Relaxed structures: Fd-3m LaNi2(111) on P-6m2 GaSe(0001)

4 cells of LaNi2(111) on 7 of GaSe(0001), with [01-1] along [5-4-10]; the film is strained by −3.3% and −3.3% in the plane and +3.8% along its normal. The learned potential PET-MAD placed the film on the substrate, for up to three pairs of terminations. DFT then relaxed up to 6 Å on each side of the interface, with the rest of the substrate held and the rest of the film rigid, and the same atoms of each slab alone.

The interface (56 Ga, 24 La, 48 Ni and 56 Se atoms), relaxed in r2SCAN+rVV10:
184
Lattice="-1.8799 9.7683 0 -7.5196 -6.5122 0 0 0 57.6" pbc="T T F"
Se -5.641 -3.253 7.042
Se -7.521 0.003 7.042
Se -3.761 0.003 7.042
Se -0.001 0.003 7.042
Se -5.641 3.259 7.042
Se -1.881 3.259 7.042
Se -3.761 6.515 7.042
Ga -7.522 -4.339 8.204
Ga -5.642 -1.083 8.204
Ga -1.882 -1.083 8.204
Ga -7.522 2.173 8.204
Ga -3.762 2.173 8.204
Ga -5.642 5.429 8.204
Ga -1.882 5.429 8.204
Ga -7.519 -4.342 10.644
Ga -5.639 -1.085 10.644
Ga -1.879 -1.086 10.644
Ga -7.519 2.171 10.644
Ga -3.759 2.171 10.644
Ga -5.639 5.427 10.644
Ga -1.879 5.427 10.644
Se -5.64 -3.256 11.805
Se -7.52 0 11.805
Se -3.76 0 11.805
Se 0 0 11.805
Se -5.64 3.256 11.805
Se -1.88 3.256 11.805
Se -3.76 6.512 11.805
Se -7.52 -2.171 15.072
Se -3.76 -2.171 15.072
Se -5.64 1.085 15.072
Se -1.88 1.085 15.072
Se -7.52 4.341 15.072
Se -3.76 4.341 15.072
Se -1.88 7.597 15.072
Ga -5.64 -3.256 16.23
Ga -7.52 0 16.23
Ga -3.76 0 16.23
Ga 0 0 16.23
Ga -5.64 3.256 16.23
Ga -1.88 3.256 16.23
Ga -3.76 6.512 16.23
Ga -5.64 -3.256 18.662
Ga -7.52 0 18.662
Ga -3.76 0 18.662
Ga 0 0 18.662
Ga -5.64 3.256 18.662
Ga -1.88 3.256 18.662
Ga -3.76 6.512 18.662
Se -7.52 -2.171 19.82
Se -3.76 -2.171 19.82
Se -5.64 1.085 19.82
Se -1.88 1.085 19.82
Se -7.52 4.341 19.82
Se -3.76 4.341 19.82
Se -1.88 7.597 19.82
Se -5.64 -3.256 23.087
Se -7.52 0 23.087
Se -3.76 0 23.087
Se 0 0 23.087
Se -5.64 3.256 23.087
Se -1.88 3.256 23.087
Se -3.76 6.512 23.087
Ga -7.52 -4.341 24.244
Ga -5.64 -1.085 24.244
Ga -1.88 -1.085 24.244
Ga -7.52 2.171 24.244
Ga -3.76 2.171 24.244
Ga -5.64 5.427 24.244
Ga -1.88 5.427 24.244
Ga -7.52 -4.341 26.676
Ga -5.64 -1.085 26.676
Ga -1.88 -1.085 26.676
Ga -7.52 2.171 26.676
Ga -3.76 2.171 26.676
Ga -5.64 5.427 26.676
Ga -1.88 5.427 26.676
Se -5.64 -3.256 27.833
Se -7.52 0 27.833
Se -3.76 0 27.833
Se 0 0 27.833
Se -5.64 3.256 27.833
Se -1.88 3.256 27.833
Se -3.76 6.512 27.833
Se -7.52 -2.171 31.1
Se -3.76 -2.171 31.1
Se -5.64 1.085 31.1
Se -1.88 1.085 31.1
Se -7.52 4.341 31.1
Se -3.76 4.341 31.1
Se -1.88 7.597 31.1
Ga -5.596 -3.247 32.217
Ga -7.537 0.02 32.2
Ga -3.787 -0.019 32.216
Ga -1.922 3.243 32.254
Ga -5.622 3.265 32.309
Ga -3.76 6.543 32.315
Ga -9.37 3.257 32.352
Ga -3.124 0.144 34.478
Ga -7.823 -0.092 34.611
Ga -2.446 2.549 34.556
Ga -5.547 -3.013 34.66
Ga -0.732 -0.272 34.723
Ga -4.254 6.327 34.777
Ga -5.681 3.261 34.926
Se -7.792 -2.419 35.35
Se -2.198 7.337 35.917
Se -4.06 -1.504 36.03
Se -6.295 1.107 36.128
Se -7.109 4.865 36.194
Se -3.603 3.796 36.324
Se -0.984 0.973 37.03
La -3.824 1.008 37.963
La -4.628 6.255 37.95
La -8.239 2.565 38.12
La -7.571 -2.417 38.295
Ni -5.503 -4.408 38.411
Ni -1.716 -0.782 38.417
Ni -6.521 0.478 38.377
Ni -2.9 3.797 38.461
Ni -5.105 -2.961 40.227
Ni -3.255 -1.34 40.179
Ni -5.595 -0.601 40.231
Ni -7.972 0.236 40.243
Ni -2.316 5.214 40.229
Ni -2.762 7.616 40.203
Ni -7.002 -4.596 40.293
Ni -6.073 1.884 40.306
Ni -1.835 2.729 40.299
Ni -4.256 3.498 40.334
Ni -6.537 4.281 40.326
Ni -1.345 0.356 40.379
La -4.66 5.996 41.533
La -3.72 1.075 41.602
La -7.487 -2.151 41.71
La -8.451 2.718 41.665
Ni -4.655 -1.608 42.411
Ni -5.618 3.259 42.449
Ni -1.852 6.539 42.419
Ni -0.902 1.671 42.463
La -5.572 -4.326 42.975
La -1.861 -1.077 42.98
La -6.537 0.571 42.979
La -2.825 3.828 42.97
Ni -7.484 -5.95 44.567
Ni -7.956 -3.509 44.566
Ni -3.724 -2.694 44.567
Ni -6.077 -1.879 44.567
Ni -8.424 -1.065 44.567
Ni -4.197 -0.253 44.566
Ni -8.896 1.375 44.566
Ni -2.317 1.377 44.567
Ni -4.664 2.191 44.567
Ni -7.017 3.005 44.567
Ni -5.136 4.631 44.566
Ni -3.257 6.262 44.567
La -5.603 -4.322 46.154
La -1.843 -1.066 46.154
La -6.543 0.562 46.154
La -2.783 3.819 46.154
Ni -7.482 -2.151 46.69
Ni -3.722 1.105 46.69
Ni -8.422 2.733 46.69
Ni -4.662 5.989 46.69
La -4.661 -1.609 47.323
La -0.901 1.647 47.323
La -5.601 3.275 47.323
La -1.841 6.532 47.323
Ni -6.542 -3.224 48.9
Ni -7.009 -0.804 48.897
Ni -2.782 0.032 48.9
Ni -5.114 0.84 48.902
Ni -7.482 1.66 48.9
Ni -3.249 2.452 48.897
Ni -7.949 4.08 48.897
Ni -1.355 4.096 48.902
Ni -3.722 4.916 48.9
Ni -6.054 5.724 48.902
Ni -4.189 7.337 48.897
Ni -2.295 8.981 48.902
La -4.649 -1.591 50.485
La -0.889 1.665 50.485
La -5.589 3.293 50.485
La -1.829 6.549 50.485

The strained slab of Fd-3m LaNi2(111) alone (24 La and 48 Ni atoms), relaxed in r2SCAN+rVV10:
72
Lattice="-1.8799 9.7683 0 -7.5196 -6.5122 0 0 0 25.6" pbc="T T F"
La -7.564 -2.103 6.58
La -3.803 1.16 6.58
La -8.506 2.777 6.58
La -4.75 6.042 6.58
Ni -5.682 -4.288 6.818
Ni -1.923 -1.033 6.818
Ni -6.623 0.595 6.818
Ni -2.862 3.85 6.818
Ni -7.119 -4.565 8.652
Ni -5.203 -2.906 8.654
Ni -3.36 -1.308 8.652
Ni -5.662 -0.511 8.651
Ni -8.059 0.319 8.652
Ni -1.442 0.35 8.653
Ni -6.143 1.978 8.653
Ni -1.902 2.745 8.652
Ni -4.3 3.576 8.652
Ni -6.602 4.373 8.651
Ni -2.383 5.234 8.653
Ni -2.843 7.629 8.651
La -7.56 -2.119 10.061
La -3.8 1.135 10.06
La -8.499 2.765 10.06
La -4.739 6.02 10.061
Ni -4.738 -1.574 10.813
Ni -0.978 1.683 10.813
Ni -5.678 3.311 10.812
Ni -1.918 6.567 10.812
La -5.676 -4.282 11.359
La -1.916 -1.026 11.359
La -6.617 0.603 11.359
La -2.856 3.857 11.359
Ni -8.028 -3.475 12.95
Ni -4.268 -0.219 12.95
Ni -8.968 1.41 12.95
Ni -5.208 4.666 12.95
Ni -7.555 -5.915 12.95
Ni -3.796 -2.659 12.95
Ni -6.148 -1.844 12.951
Ni -8.495 -1.031 12.95
Ni -2.389 1.412 12.951
Ni -4.736 2.225 12.95
Ni -7.088 3.04 12.951
Ni -3.329 6.296 12.951
La -5.675 -4.287 14.538
La -1.915 -1.031 14.538
La -6.614 0.597 14.538
La -2.855 3.853 14.538
Ni -7.553 -2.117 15.074
Ni -3.793 1.139 15.074
Ni -8.493 2.767 15.074
Ni -4.733 6.023 15.074
La -4.732 -1.574 15.706
La -0.973 1.682 15.706
La -5.672 3.31 15.706
La -1.913 6.566 15.706
Ni -6.614 -3.19 17.284
Ni -7.08 -0.769 17.281
Ni -2.854 0.066 17.284
Ni -5.186 0.875 17.286
Ni -7.553 1.694 17.284
Ni -3.321 2.487 17.281
Ni -8.021 4.115 17.281
Ni -1.426 4.131 17.286
Ni -3.794 4.951 17.284
Ni -6.126 5.759 17.286
Ni -4.261 7.371 17.281
Ni -2.366 9.015 17.286
La -4.721 -1.557 18.868
La -0.961 1.699 18.868
La -5.661 3.327 18.868
La -1.901 6.583 18.868

The interface (56 Ga, 24 La, 48 Ni and 56 Se atoms), relaxed in r2SCAN+rVV10:
184
Lattice="-1.8799 9.7683 0 -7.5196 -6.5122 0 0 0 57.6" pbc="T T F"
Se -7.521 -2.168 7.046
Se -3.761 -2.167 7.046
Se -5.641 1.089 7.046
Se -1.881 1.089 7.046
Se -7.521 4.345 7.046
Se -3.761 4.345 7.046
Se -1.881 7.601 7.046
Ga -5.642 -3.253 8.208
Ga -7.522 0.003 8.208
Ga -3.762 0.003 8.208
Ga -0.002 0.003 8.208
Ga -5.642 3.259 8.208
Ga -1.882 3.259 8.208
Ga -3.762 6.515 8.208
Ga -5.639 -3.256 10.649
Ga -7.519 0 10.649
Ga -3.759 0 10.649
Ga -9.399 3.256 10.649
Ga -5.639 3.256 10.649
Ga -1.879 3.256 10.649
Ga -3.759 6.512 10.649
Se -7.52 -2.171 11.809
Se -3.76 -2.171 11.809
Se -5.64 1.085 11.809
Se -1.88 1.085 11.809
Se -7.52 4.341 11.809
Se -3.76 4.341 11.809
Se -1.88 7.597 11.809
Se -5.64 -3.256 15.076
Se -7.52 0 15.076
Se -3.76 0 15.076
Se 0 0 15.076
Se -5.64 3.256 15.076
Se -1.88 3.256 15.076
Se -3.76 6.512 15.076
Ga -7.52 -4.341 16.233
Ga -5.64 -1.085 16.233
Ga -1.88 -1.085 16.233
Ga -7.52 2.171 16.233
Ga -3.76 2.171 16.233
Ga -5.64 5.427 16.233
Ga -1.88 5.427 16.233
Ga -7.52 -4.341 18.665
Ga -5.64 -1.085 18.665
Ga -1.88 -1.085 18.665
Ga -7.52 2.171 18.665
Ga -3.76 2.171 18.665
Ga -5.64 5.427 18.665
Ga -1.88 5.427 18.665
Se -5.64 -3.256 19.822
Se -7.52 0 19.822
Se -3.76 0 19.822
Se 0 0 19.822
Se -5.64 3.256 19.822
Se -1.88 3.256 19.822
Se -3.76 6.512 19.822
Se -7.52 -2.171 23.089
Se -3.76 -2.171 23.089
Se -5.64 1.085 23.089
Se -1.88 1.085 23.089
Se -7.52 4.341 23.089
Se -3.76 4.341 23.089
Se -1.88 7.597 23.089
Ga -5.64 -3.256 24.247
Ga -7.52 0 24.247
Ga -3.76 0 24.247
Ga 0 0 24.247
Ga -5.64 3.256 24.247
Ga -1.88 3.256 24.247
Ga -3.76 6.512 24.247
Ga -5.64 -3.256 26.679
Ga -7.52 0 26.679
Ga -3.76 0 26.679
Ga 0 0 26.679
Ga -5.64 3.256 26.679
Ga -1.88 3.256 26.679
Ga -3.76 6.512 26.679
Se -7.52 -2.171 27.837
Se -3.76 -2.171 27.837
Se -5.64 1.085 27.837
Se -1.88 1.085 27.837
Se -7.52 4.341 27.837
Se -3.76 4.341 27.837
Se -1.88 7.597 27.837
Se -5.64 -3.256 31.104
Se -7.52 0 31.104
Se -3.76 0 31.104
Se 0 0 31.104
Se -5.64 3.256 31.104
Se -1.88 3.256 31.104
Se -3.76 6.512 31.104
Ga -5.643 -1.051 32.222
Ga -7.535 2.129 32.222
Ga -3.736 2.174 32.206
Ga -1.881 -1.105 32.316
Ga -1.857 5.414 32.318
Ga -5.631 5.468 32.257
Ga -7.534 -4.369 32.355
Ga -5.848 -1.71 34.485
Ga -4.101 -3.497 34.553
Ga -3.695 2.47 34.617
Ga -7.393 -3.579 34.728
Ga -7.362 1.957 34.665
Ga -1.797 5.951 34.785
Ga -1.851 -1.058 34.929
Se -5.726 3.611 35.342
Se -1.955 3.66 35.91
Se -6.784 -0.076 36.045
Se -3.42 0.538 36.129
Se -9.153 2.627 36.2
Se -4.294 6.621 36.295
Se -6.188 -3.986 37.029
La -4.715 -1.558 38.002
La -1.655 6.319 37.975
La -1.192 1.528 38.128
La -5.8 3.419 38.286
Ni -7.324 -2.466 38.419
Ni -3.842 1.063 38.373
Ni -8.567 2.659 38.409
Ni -4.621 6.057 38.449
Ni -7.037 -0.849 40.182
Ni -5.23 0.806 40.233
Ni -7.518 1.567 40.217
Ni -3.312 2.452 40.234
Ni -1.404 4.014 40.202
Ni -3.705 4.839 40.222
Ni -2.845 -0.02 40.31
Ni -7.968 4.033 40.292
Ni -6.085 5.657 40.293
Ni -4.218 7.375 40.332
Ni -2.401 8.955 40.327
Ni -6.51 -3.341 40.381
La -4.706 -1.652 41.625
La -1.855 6.472 41.554
La -0.917 1.616 41.661
La -5.607 3.208 41.696
Ni -1.865 -1.099 42.449
Ni -6.568 0.501 42.408
Ni -2.787 3.77 42.416
Ni -5.595 -4.39 42.462
La -7.502 -2.184 42.98
La -3.73 1.047 42.986
La -8.45 2.673 42.975
La -4.657 5.966 42.965
Ni -7.028 -4.639 44.566
Ni -5.148 -3.013 44.566
Ni -3.268 -1.383 44.566
Ni -5.615 -0.57 44.566
Ni -7.968 0.245 44.566
Ni -1.388 0.243 44.566
Ni -6.088 1.871 44.566
Ni -1.855 2.686 44.566
Ni -4.208 3.501 44.566
Ni -6.555 4.314 44.566
Ni -2.328 5.127 44.566
Ni -2.795 7.57 44.566
La -7.494 -2.198 46.154
La -3.734 1.058 46.154
La -8.434 2.686 46.154
La -4.674 5.942 46.154
Ni -4.673 -1.656 46.69
Ni -0.913 1.6 46.69
Ni -5.613 3.228 46.69
Ni -1.853 6.484 46.69
La -5.612 -4.369 47.322
La -1.852 -1.113 47.322
La -6.552 0.515 47.322
La -2.792 3.771 47.322
Ni -7.493 -5.984 48.9
Ni -7.96 -3.564 48.897
Ni -3.733 -2.728 48.9
Ni -6.066 -1.92 48.902
Ni -8.433 -1.1 48.9
Ni -4.2 -0.308 48.897
Ni -8.9 1.32 48.897
Ni -2.306 1.336 48.902
Ni -4.673 2.156 48.9
Ni -7.006 2.964 48.902
Ni -5.14 4.576 48.897
Ni -3.246 6.22 48.902
La -5.6 -4.352 50.484
La -1.841 -1.096 50.484
La -6.54 0.532 50.484
La -2.781 3.788 50.484

The interface (56 Ga, 24 La, 48 Ni and 56 Se atoms), relaxed in r2SCAN+rVV10:
184
Lattice="-1.8799 9.7683 0 -7.5196 -6.5122 0 0 0 57.6" pbc="T T F"
Se -5.641 -3.253 6.928
Se -7.521 0.003 6.928
Se -3.761 0.003 6.928
Se -0.001 0.003 6.928
Se -5.641 3.259 6.928
Se -1.881 3.259 6.928
Se -3.761 6.515 6.928
Ga -7.522 -4.339 8.09
Ga -5.642 -1.083 8.09
Ga -1.882 -1.083 8.09
Ga -7.522 2.173 8.09
Ga -3.762 2.173 8.09
Ga -5.642 5.429 8.09
Ga -1.882 5.429 8.09
Ga -7.519 -4.342 10.53
Ga -5.639 -1.085 10.53
Ga -1.879 -1.086 10.53
Ga -7.519 2.171 10.53
Ga -3.759 2.171 10.53
Ga -5.639 5.427 10.53
Ga -1.879 5.427 10.53
Se -5.64 -3.256 11.691
Se -7.52 0 11.691
Se -3.76 0 11.691
Se 0 0 11.691
Se -5.64 3.256 11.691
Se -1.88 3.256 11.691
Se -3.76 6.512 11.691
Se -7.52 -2.171 14.958
Se -3.76 -2.171 14.958
Se -5.64 1.085 14.958
Se -1.88 1.085 14.958
Se -7.52 4.341 14.958
Se -3.76 4.341 14.958
Se -1.88 7.597 14.958
Ga -5.64 -3.256 16.116
Ga -7.52 0 16.116
Ga -3.76 0 16.116
Ga 0 0 16.116
Ga -5.64 3.256 16.116
Ga -1.88 3.256 16.116
Ga -3.76 6.512 16.116
Ga -5.64 -3.256 18.548
Ga -7.52 0 18.548
Ga -3.76 0 18.548
Ga 0 0 18.548
Ga -5.64 3.256 18.548
Ga -1.88 3.256 18.548
Ga -3.76 6.512 18.548
Se -7.52 -2.171 19.707
Se -3.76 -2.171 19.707
Se -5.64 1.085 19.707
Se -1.88 1.085 19.707
Se -7.52 4.341 19.707
Se -3.76 4.341 19.707
Se -1.88 7.597 19.707
Se -5.64 -3.256 22.973
Se -7.52 0 22.973
Se -3.76 0 22.973
Se 0 0 22.973
Se -5.64 3.256 22.973
Se -1.88 3.256 22.973
Se -3.76 6.512 22.973
Ga -7.52 -4.341 24.131
Ga -5.64 -1.085 24.131
Ga -1.88 -1.085 24.131
Ga -7.52 2.171 24.131
Ga -3.76 2.171 24.131
Ga -5.64 5.427 24.131
Ga -1.88 5.427 24.131
Ga -7.52 -4.341 26.562
Ga -5.64 -1.085 26.562
Ga -1.88 -1.085 26.562
Ga -7.52 2.171 26.562
Ga -3.76 2.171 26.562
Ga -5.64 5.427 26.562
Ga -1.88 5.427 26.562
Se -5.64 -3.256 27.719
Se -7.52 0 27.719
Se -3.76 0 27.719
Se 0 0 27.719
Se -5.64 3.256 27.719
Se -1.88 3.256 27.719
Se -3.76 6.512 27.719
Se -7.52 -2.171 30.986
Se -3.76 -2.171 30.986
Se -5.64 1.085 30.986
Se -1.88 1.085 30.986
Se -7.52 4.341 30.986
Se -3.76 4.341 30.986
Se -1.88 7.597 30.986
Ga -7.503 -6.474 32.071
Ga -5.653 -3.271 32.054
Ga -1.896 3.286 32.098
Ga -3.753 6.492 32.07
Ga -7.522 -0.001 32.176
Ga -3.75 0.003 32.152
Ga -5.632 3.129 32.473
Ga -7.468 -6.194 34.497
Ga -5.671 -3.088 34.476
Ga -4.069 0.427 34.53
Ga -3.736 6.672 34.491
Ga -7.222 0.574 34.551
Ga -1.879 3.559 34.565
Ga -5.559 2.347 35.122
Se -3.789 -1.965 35.505
Se -7.431 -1.834 35.656
Se -1.839 1.332 35.723
Se -2.019 7.979 35.66
Se -7.555 4.655 35.798
Se -3.291 4.859 36.079
La -5.428 3.859 37.866
La -2.755 -0.68 38.003
La -7.443 -4.053 38.075
La -8.684 -0.115 38.066
Se -5.575 0.793 38.201
Ni -5.615 -2.924 40.014
Ni -7.943 -2.063 40.049
Ni -6.074 -0.539 40.02
Ni -1.723 0.451 40.007
Ni -4.072 1.214 39.981
Ni -6.578 2.032 39.985
Ni -8.864 2.845 39.983
Ni -2.246 2.847 40.005
Ni -7.025 4.468 39.998
Ni -2.772 5.269 39.993
Ni -5.112 6.117 39.968
Ni -3.175 7.69 39.99
La -3.717 -1.31 41.346
La -4.585 3.643 41.308
La -7.429 -4.536 41.46
La -8.376 0.414 41.454
Ni -7.421 3.067 42.147
Ni -6.496 -1.786 42.177
Ni -2.771 1.446 42.15
Ni -3.681 6.342 42.162
La -5.528 0.928 42.732
La -0.903 -0.715 42.761
La -1.81 4.17 42.755
La -6.474 5.771 42.756
Ni -6.493 -5.592 44.307
Ni -6.965 -3.15 44.308
Ni -2.733 -2.336 44.307
Ni -5.083 -1.52 44.308
Ni -7.433 -0.708 44.307
Ni -3.205 0.106 44.308
Ni -7.905 1.734 44.308
Ni -1.323 1.736 44.308
Ni -3.673 2.548 44.307
Ni -6.023 3.364 44.308
Ni -4.145 4.99 44.308
Ni -2.263 6.621 44.308
La -4.61 -3.961 45.91
La -0.85 -0.705 45.91
La -5.55 0.923 45.91
La -1.79 4.18 45.91
Ni -7.429 -4.504 46.42
Ni -3.669 -1.248 46.42
Ni -8.369 0.38 46.42
Ni -4.609 3.636 46.42
La -6.488 -1.79 47.138
La -2.728 1.466 47.138
La -7.428 3.094 47.138
La -3.668 6.35 47.138
Ni -6.051 -4.241 48.587
Ni -4.13 -2.575 48.583
Ni -2.291 -0.985 48.587
Ni -4.59 -0.188 48.588
Ni -6.991 0.643 48.587
Ni -0.371 0.681 48.583
Ni -5.07 2.309 48.583
Ni -0.83 3.068 48.588
Ni -3.232 3.899 48.587
Ni -5.53 4.696 48.588
Ni -1.31 5.565 48.583
Ni -1.77 7.952 48.588
Ni -4.61 -3.952 50.421
Ni -0.85 -0.696 50.421
Ni -5.55 0.932 50.421
Ni -1.79 4.188 50.421
La -6.498 -1.794 50.53
La -2.738 1.462 50.53
La -7.438 3.09 50.53
La -3.678 6.346 50.53

The strained slab of Fd-3m LaNi2(111) alone (24 La and 48 Ni atoms), relaxed in r2SCAN+rVV10:
72
Lattice="-1.8799 9.7683 0 -7.5196 -6.5122 0 0 0 25.6" pbc="T T F"
La -7.246 -3.784 6.671
La -3.458 -0.54 6.67
La -8.165 1.084 6.672
La -4.426 4.354 6.669
Ni -5.487 -2.662 8.314
Ni -7.854 -1.836 8.315
Ni -5.975 -0.247 8.319
Ni -1.721 0.597 8.315
Ni -4.092 1.416 8.312
Ni -6.422 2.223 8.315
Ni -8.792 3.042 8.314
Ni -2.222 3.012 8.319
Ni -6.922 4.638 8.319
Ni -2.667 5.479 8.314
Ni -5.035 6.303 8.312
Ni -3.157 7.894 8.318
La -7.41 -4.411 9.854
La -3.652 -1.153 9.853
La -8.349 0.474 9.855
La -4.592 3.732 9.852
Ni -6.47 -1.698 10.512
Ni -2.71 1.559 10.512
Ni -7.41 3.187 10.513
Ni -3.65 6.443 10.512
La -4.595 -3.878 11.102
La -0.835 -0.625 11.101
La -5.533 1.006 11.101
La -1.776 4.26 11.102
Ni -6.463 -5.49 12.667
Ni -6.935 -3.047 12.668
Ni -2.703 -2.233 12.667
Ni -5.053 -1.417 12.668
Ni -7.402 -0.606 12.667
Ni -3.175 0.209 12.668
Ni -7.875 1.837 12.668
Ni -1.293 1.839 12.668
Ni -3.643 2.651 12.667
Ni -5.992 3.467 12.668
Ni -4.115 5.093 12.668
Ni -2.233 6.723 12.668
La -4.579 -3.858 14.269
La -0.819 -0.602 14.269
La -5.519 1.026 14.269
La -1.759 4.282 14.269
Ni -7.399 -4.401 14.779
Ni -3.639 -1.145 14.779
Ni -8.338 0.483 14.779
Ni -4.579 3.739 14.779
La -6.457 -1.687 15.497
La -2.697 1.569 15.497
La -7.397 3.197 15.497
La -3.637 6.453 15.497
Ni -6.021 -4.138 16.946
Ni -4.1 -2.472 16.942
Ni -2.261 -0.882 16.946
Ni -4.559 -0.085 16.948
Ni -6.961 0.746 16.946
Ni -0.34 0.784 16.942
Ni -5.04 2.412 16.942
Ni -0.799 3.171 16.948
Ni -3.201 4.002 16.946
Ni -5.499 4.799 16.948
Ni -1.28 5.668 16.942
Ni -1.739 8.055 16.948
Ni -4.579 -3.849 18.781
Ni -0.819 -0.593 18.781
Ni -5.519 1.035 18.781
Ni -1.759 4.291 18.781
La -6.467 -1.692 18.889
La -2.708 1.565 18.889
La -7.407 3.193 18.889
La -3.647 6.449 18.889
